Relaxed surfaces of CaV4O11 (C2/m)

Miller indices refer to the conventional cell with roughly a = 10.2 Å, b = 3.6 Å, c = 13.4 Å, beta = 108.0°. A slab's termination, or an adsorbate's site, needn't be the most stable one. Unless it was free, the lattice is the bulk crystal's, which may come from another functional.

A (100) slab (3 Ca, 33 O and 12 V atoms), relaxed in r2SCAN:
48
Lattice="3.6031 0 0 0 13.2101 0 0 0 30.2969" pbc="T T F"
O 0 8.226 7.535
O 1.802 0.213 8.621
V 0 7.902 9.07
O 0 6.195 9.28
O 1.802 8.124 9.672
V 1.802 0.05 10.178
Ca 1.802 5.191 10.23
O 0 9.582 10.195
O 1.802 11.546 10.566
O 0 0.395 10.66
V 1.802 9.771 10.73
O 0 3.761 10.802
O 1.802 1.821 11.07
V 0 2.21 11.467
O 1.802 6.236 12.252
O 1.802 9.425 12.263
O 0 2.319 13.084
O 0 12.025 13.35
V 1.802 6.247 13.875
O 0 6.615 14.286
O 1.802 4.665 14.417
O 1.802 7.945 14.919
V 0 11.726 14.89
Ca 0 3.377 15.148
O 0 9.982 15.148
V 0 8.238 15.407
O 1.802 12.019 15.378
O 1.802 2.09 15.88
O 0 0.139 16.01
V 1.802 0.507 16.422
O 0 7.939 16.947
O 0 4.435 17.213
O 1.802 0.518 18.045
O 1.802 10.539 18.034
V 0 4.544 18.83
O 1.802 4.933 19.227
O 0 2.993 19.495
O 0 6.359 19.637
V 1.802 10.193 19.567
O 1.802 8.418 19.731
Ca 1.802 1.563 20.067
V 1.802 6.704 20.119
O 0 10.382 20.102
O 1.802 11.841 20.625
O 0 0.559 21.017
V 0 12.062 21.227
O 1.802 6.541 21.676
O 0 11.738 22.762
